Relaxed structures from a DFT study of CH3OH adsorbed on Ir(111) precovered with 7.8 Cl per nm²

They can include metastable forms and reference structures, such as a clean host or a free molecule. Learned potentials proposed many of the starting structures, and made any amorphous part.

A slab (CCl8H4Ir96O), relaxed in rev-vdW-DF2 with the first 64 atoms held:
110
Lattice="10.9144 0 0 -5.4572 9.4522 0 0 0 30" pbc="T T F"
Ir 1.364 0.788 6
Ir 4.093 0.788 6
Ir 6.822 0.788 6
Ir 9.55 0.788 6
Ir 0 3.151 6
Ir 2.729 3.151 6
Ir 5.457 3.151 6
Ir 8.186 3.151 6
Ir -1.364 5.514 6
Ir 1.364 5.514 6
Ir 4.093 5.514 6
Ir 6.822 5.514 6
Ir -2.729 7.877 6
Ir 0 7.877 6
Ir 2.729 7.877 6
Ir 5.457 7.877 6
Ir 0 0 8.228
Ir 2.729 0 8.228
Ir 5.457 0 8.228
Ir 8.186 0 8.228
Ir -1.364 2.363 8.228
Ir 1.364 2.363 8.228
Ir 4.093 2.363 8.228
Ir 6.822 2.363 8.228
Ir -2.729 4.726 8.228
Ir 0 4.726 8.228
Ir 2.729 4.726 8.228
Ir 5.457 4.726 8.228
Ir -4.093 7.089 8.228
Ir -1.364 7.089 8.228
Ir 1.364 7.089 8.228
Ir 4.093 7.089 8.228
Ir 0 1.575 10.456
Ir 2.729 1.575 10.456
Ir 5.457 1.575 10.456
Ir 8.186 1.575 10.456
Ir -1.364 3.938 10.456
Ir 1.364 3.938 10.456
Ir 4.093 3.938 10.456
Ir 6.822 3.938 10.456
Ir -2.729 6.301 10.456
Ir 0 6.301 10.456
Ir 2.729 6.301 10.456
Ir 5.457 6.301 10.456
Ir -4.093 8.665 10.456
Ir -1.364 8.665 10.456
Ir 1.364 8.665 10.456
Ir 4.093 8.665 10.456
Ir 1.364 0.788 12.684
Ir 4.093 0.788 12.684
Ir 6.822 0.788 12.684
Ir 9.55 0.788 12.684
Ir 0 3.151 12.684
Ir 2.729 3.151 12.684
Ir 5.457 3.151 12.684
Ir 8.186 3.151 12.684
Ir -1.364 5.514 12.684
Ir 1.364 5.514 12.684
Ir 4.093 5.514 12.684
Ir 6.822 5.514 12.684
Ir -2.729 7.877 12.684
Ir 0 7.877 12.684
Ir 2.729 7.877 12.684
Ir 5.457 7.877 12.684
Ir 0.007 0.007 14.868
Ir 2.727 0.001 14.871
Ir -1.36 2.369 14.938
Ir 4.094 2.364 14.911
Ir 6.831 2.368 14.865
Ir -2.726 4.721 14.94
Ir 5.448 4.739 14.886
Ir -4.087 7.084 14.861
Ir -1.353 7.081 14.943
Ir 4.09 7.088 14.941
Ir 0.003 9.435 14.875
Ir 2.739 9.439 14.877
Ir 1.367 2.373 14.974
Ir 0 4.729 14.98
Ir 2.724 4.723 14.979
Ir 1.37 7.072 14.968
Ir 5.465 1.558 16.999
Ir 8.187 1.583 17.038
Ir -4.082 8.659 17
Ir 0.013 1.556 17.108
Ir 2.737 1.558 17.108
Ir 4.114 3.935 17.103
Ir 6.81 3.936 17.07
Ir -2.733 6.307 17.078
Ir 5.478 6.33 17.059
Ir 1.384 8.646 17.068
Ir -1.381 8.668 17.071
Ir 4.13 8.67 17.073
Ir -1.394 3.919 17.154
Ir 1.39 3.907 17.171
Ir -0.01 6.328 17.163
Ir 2.76 6.313 17.164
Cl 6.927 0.691 19.001
Cl 3.418 0.391 19.148
Cl 5.452 3.759 19.136
Cl 6.906 6.783 19.095
Cl 10.367 0.363 19.152
O 1.251 4.003 19.305
Cl 3.11 6.485 19.448
Cl -0.197 6.722 19.438
Cl -1.683 3.749 19.493
H 0.271 4.038 19.521
H 2.985 3.208 20.08
H 1.532 2.158 20.276
C 1.913 3.189 20.296
H 1.721 3.653 21.274

A slab (CCl8H4Ir96O), relaxed in rev-vdW-DF2 with the first 64 atoms held:
110
Lattice="10.9144 0 0 -5.4572 9.4522 0 0 0 30" pbc="T T F"
Ir 1.364 0.788 6
Ir 4.093 0.788 6
Ir 6.822 0.788 6
Ir 9.55 0.788 6
Ir 0 3.151 6
Ir 2.729 3.151 6
Ir 5.457 3.151 6
Ir 8.186 3.151 6
Ir -1.364 5.514 6
Ir 1.364 5.514 6
Ir 4.093 5.514 6
Ir 6.822 5.514 6
Ir -2.729 7.877 6
Ir 0 7.877 6
Ir 2.729 7.877 6
Ir 5.457 7.877 6
Ir 0 0 8.228
Ir 2.729 0 8.228
Ir 5.457 0 8.228
Ir 8.186 0 8.228
Ir -1.364 2.363 8.228
Ir 1.364 2.363 8.228
Ir 4.093 2.363 8.228
Ir 6.822 2.363 8.228
Ir -2.729 4.726 8.228
Ir 0 4.726 8.228
Ir 2.729 4.726 8.228
Ir 5.457 4.726 8.228
Ir -4.093 7.089 8.228
Ir -1.364 7.089 8.228
Ir 1.364 7.089 8.228
Ir 4.093 7.089 8.228
Ir 0 1.575 10.456
Ir 2.729 1.575 10.456
Ir 5.457 1.575 10.456
Ir 8.186 1.575 10.456
Ir -1.364 3.938 10.456
Ir 1.364 3.938 10.456
Ir 4.093 3.938 10.456
Ir 6.822 3.938 10.456
Ir -2.729 6.301 10.456
Ir 0 6.301 10.456
Ir 2.729 6.301 10.456
Ir 5.457 6.301 10.456
Ir -4.093 8.665 10.456
Ir -1.364 8.665 10.456
Ir 1.364 8.665 10.456
Ir 4.093 8.665 10.456
Ir 1.364 0.788 12.684
Ir 4.093 0.788 12.684
Ir 6.822 0.788 12.684
Ir 9.55 0.788 12.684
Ir 0 3.151 12.684
Ir 2.729 3.151 12.684
Ir 5.457 3.151 12.684
Ir 8.186 3.151 12.684
Ir -1.364 5.514 12.684
Ir 1.364 5.514 12.684
Ir 4.093 5.514 12.684
Ir 6.822 5.514 12.684
Ir -2.729 7.877 12.684
Ir 0 7.877 12.684
Ir 2.729 7.877 12.684
Ir 5.457 7.877 12.684
Ir 0.023 0.009 14.885
Ir 2.743 -0.001 14.931
Ir -1.357 2.369 14.938
Ir 4.088 2.358 14.937
Ir 6.826 2.37 14.868
Ir 5.443 4.735 14.886
Ir 8.179 4.716 14.93
Ir -4.091 7.088 14.853
Ir -1.362 7.067 14.887
Ir 1.376 7.079 14.937
Ir 4.092 7.095 14.932
Ir -0.002 9.445 14.872
Ir 2.741 9.445 14.87
Ir 1.373 2.371 14.984
Ir 0.006 4.72 14.968
Ir 2.728 4.721 14.98
Ir 5.45 1.546 17.029
Ir 8.183 1.596 17.031
Ir -2.747 6.286 17.044
Ir 5.464 6.324 17.046
Ir -4.063 8.644 17.04
Ir 1.403 8.654 17.035
Ir 0.012 1.563 17.113
Ir -1.394 3.929 17.149
Ir 4.112 3.943 17.115
Ir 6.803 3.945 17.075
Ir -0.006 6.297 17.102
Ir -1.352 8.624 17.077
Ir 4.13 8.676 17.076
Ir 2.756 1.545 17.153
Ir 1.386 3.924 17.179
Ir 2.746 6.323 17.15
Cl 6.834 0.787 18.978
Cl -4.071 7.072 19.046
Cl 5.456 3.893 19.15
Cl -0.601 7.439 19.148
Cl 10.246 0.46 19.151
O 1.162 4.1 19.318
Cl 2.949 1.119 19.431
Cl 2.959 6.69 19.436
Cl -1.731 3.927 19.501
H 0.185 4.032 19.527
H 2.985 3.88 20.269
C 1.925 3.889 20.528
H 1.64 2.931 20.981
H 1.715 4.729 21.205

A slab (CCl8H4Ir96O), relaxed in rev-vdW-DF2 with the first 64 atoms held:
110
Lattice="10.9144 0 0 -5.4572 9.4522 0 0 0 30" pbc="T T F"
Ir 1.364 0.788 6
Ir 4.093 0.788 6
Ir 6.822 0.788 6
Ir 9.55 0.788 6
Ir 0 3.151 6
Ir 2.729 3.151 6
Ir 5.457 3.151 6
Ir 8.186 3.151 6
Ir -1.364 5.514 6
Ir 1.364 5.514 6
Ir 4.093 5.514 6
Ir 6.822 5.514 6
Ir -2.729 7.877 6
Ir 0 7.877 6
Ir 2.729 7.877 6
Ir 5.457 7.877 6
Ir 0 0 8.228
Ir 2.729 0 8.228
Ir 5.457 0 8.228
Ir 8.186 0 8.228
Ir -1.364 2.363 8.228
Ir 1.364 2.363 8.228
Ir 4.093 2.363 8.228
Ir 6.822 2.363 8.228
Ir -2.729 4.726 8.228
Ir 0 4.726 8.228
Ir 2.729 4.726 8.228
Ir 5.457 4.726 8.228
Ir -4.093 7.089 8.228
Ir -1.364 7.089 8.228
Ir 1.364 7.089 8.228
Ir 4.093 7.089 8.228
Ir 0 1.575 10.456
Ir 2.729 1.575 10.456
Ir 5.457 1.575 10.456
Ir 8.186 1.575 10.456
Ir -1.364 3.938 10.456
Ir 1.364 3.938 10.456
Ir 4.093 3.938 10.456
Ir 6.822 3.938 10.456
Ir -2.729 6.301 10.456
Ir 0 6.301 10.456
Ir 2.729 6.301 10.456
Ir 5.457 6.301 10.456
Ir -4.093 8.665 10.456
Ir -1.364 8.665 10.456
Ir 1.364 8.665 10.456
Ir 4.093 8.665 10.456
Ir 1.364 0.788 12.684
Ir 4.093 0.788 12.684
Ir 6.822 0.788 12.684
Ir 9.55 0.788 12.684
Ir 0 3.151 12.684
Ir 2.729 3.151 12.684
Ir 5.457 3.151 12.684
Ir 8.186 3.151 12.684
Ir -1.364 5.514 12.684
Ir 1.364 5.514 12.684
Ir 4.093 5.514 12.684
Ir 6.822 5.514 12.684
Ir -2.729 7.877 12.684
Ir 0 7.877 12.684
Ir 2.729 7.877 12.684
Ir 5.457 7.877 12.684
Ir 2.736 0.013 14.907
Ir 8.193 0.013 14.908
Ir -1.351 2.353 14.898
Ir 1.358 2.351 14.898
Ir 4.106 2.352 14.898
Ir 6.815 2.352 14.899
Ir -2.721 4.74 14.908
Ir 2.736 4.739 14.909
Ir -1.353 7.08 14.898
Ir 1.358 7.077 14.9
Ir 4.106 7.078 14.9
Ir 6.815 7.079 14.899
Ir 0.005 4.707 14.955
Ir 5.462 4.707 14.952
Ir 0.004 9.433 14.953
Ir 5.461 9.434 14.953
Ir 0.01 1.549 17.147
Ir 5.471 1.547 17.146
Ir 8.195 1.549 17.062
Ir 2.738 1.552 17.064
Ir -1.338 3.937 17.08
Ir 1.355 3.935 17.08
Ir 4.121 3.934 17.081
Ir 6.814 3.935 17.075
Ir -2.72 6.276 17.062
Ir 0.012 6.274 17.149
Ir 2.736 6.272 17.067
Ir 5.468 6.274 17.143
Ir -4.102 8.663 17.074
Ir -1.339 8.663 17.077
Ir 1.355 8.66 17.075
Ir 4.12 8.661 17.078
Cl 2.745 3.137 18.958
Cl 8.194 3.183 18.98
Cl -2.733 7.921 18.978
Cl 2.734 7.91 18.985
Cl 0.004 1.328 19.46
Cl 5.474 1.32 19.461
Cl 5.474 6.046 19.456
Cl -0.052 6.115 19.487
H 1.563 5.169 20.868
O 2.256 4.703 21.375
H 3.438 6.437 21.567
C 2.95 5.657 22.178
H 3.728 5.108 22.724
H 2.279 6.14 22.909

A slab (Cl8Ir96), relaxed in rev-vdW-DF2 with the first 64 atoms held:
104
Lattice="10.9144 0 0 -5.4572 9.4522 0 0 0 30" pbc="T T F"
Ir 1.364 0.788 6
Ir 4.093 0.788 6
Ir 6.822 0.788 6
Ir 9.55 0.788 6
Ir 0 3.151 6
Ir 2.729 3.151 6
Ir 5.457 3.151 6
Ir 8.186 3.151 6
Ir -1.364 5.514 6
Ir 1.364 5.514 6
Ir 4.093 5.514 6
Ir 6.822 5.514 6
Ir -2.729 7.877 6
Ir 0 7.877 6
Ir 2.729 7.877 6
Ir 5.457 7.877 6
Ir 0 0 8.228
Ir 2.729 0 8.228
Ir 5.457 0 8.228
Ir 8.186 0 8.228
Ir -1.364 2.363 8.228
Ir 1.364 2.363 8.228
Ir 4.093 2.363 8.228
Ir 6.822 2.363 8.228
Ir -2.729 4.726 8.228
Ir 0 4.726 8.228
Ir 2.729 4.726 8.228
Ir 5.457 4.726 8.228
Ir -4.093 7.089 8.228
Ir -1.364 7.089 8.228
Ir 1.364 7.089 8.228
Ir 4.093 7.089 8.228
Ir 0 1.575 10.456
Ir 2.729 1.575 10.456
Ir 5.457 1.575 10.456
Ir 8.186 1.575 10.456
Ir -1.364 3.938 10.456
Ir 1.364 3.938 10.456
Ir 4.093 3.938 10.456
Ir 6.822 3.938 10.456
Ir -2.729 6.301 10.456
Ir 0 6.301 10.456
Ir 2.729 6.301 10.456
Ir 5.457 6.301 10.456
Ir -4.093 8.665 10.456
Ir -1.364 8.665 10.456
Ir 1.364 8.665 10.456
Ir 4.093 8.665 10.456
Ir 1.364 0.788 12.684
Ir 4.093 0.788 12.684
Ir 6.822 0.788 12.684
Ir 9.55 0.788 12.684
Ir 0 3.151 12.684
Ir 2.729 3.151 12.684
Ir 5.457 3.151 12.684
Ir 8.186 3.151 12.684
Ir -1.364 5.514 12.684
Ir 1.364 5.514 12.684
Ir 4.093 5.514 12.684
Ir 6.822 5.514 12.684
Ir -2.729 7.877 12.684
Ir 0 7.877 12.684
Ir 2.729 7.877 12.684
Ir 5.457 7.877 12.684
Ir 0.004 0.001 14.867
Ir -1.362 2.367 14.94
Ir 1.365 2.359 14.942
Ir 4.097 2.362 14.909
Ir 6.833 2.369 14.871
Ir -2.723 4.717 14.95
Ir 2.737 4.732 14.943
Ir 5.454 4.741 14.891
Ir -4.085 7.083 14.867
Ir -1.355 7.084 14.95
Ir -2.729 9.45 14.875
Ir 0.003 9.435 14.883
Ir 2.739 9.438 14.883
Ir -0.006 4.733 14.955
Ir 1.37 7.076 14.969
Ir 4.092 7.09 14.95
Ir 5.462 1.558 17.002
Ir 8.187 1.586 17.045
Ir -4.081 8.665 17.003
Ir 0.024 1.569 17.11
Ir 2.723 1.581 17.112
Ir 1.383 3.918 17.085
Ir 4.091 3.936 17.098
Ir 6.809 3.934 17.079
Ir -2.733 6.308 17.086
Ir 5.478 6.33 17.072
Ir 1.382 8.644 17.075
Ir -1.388 8.675 17.086
Ir 4.128 8.671 17.08
Ir -1.361 3.921 17.165
Ir -0.003 6.307 17.167
Ir 2.75 6.293 17.169
Cl 6.948 0.666 19.011
Cl 10.386 0.317 19.133
Cl 5.419 3.694 19.114
Cl 6.888 6.709 19.105
Cl 3.373 0.444 19.151
Cl -0.205 6.687 19.428
Cl -1.557 3.72 19.453
Cl 3.028 6.331 19.457
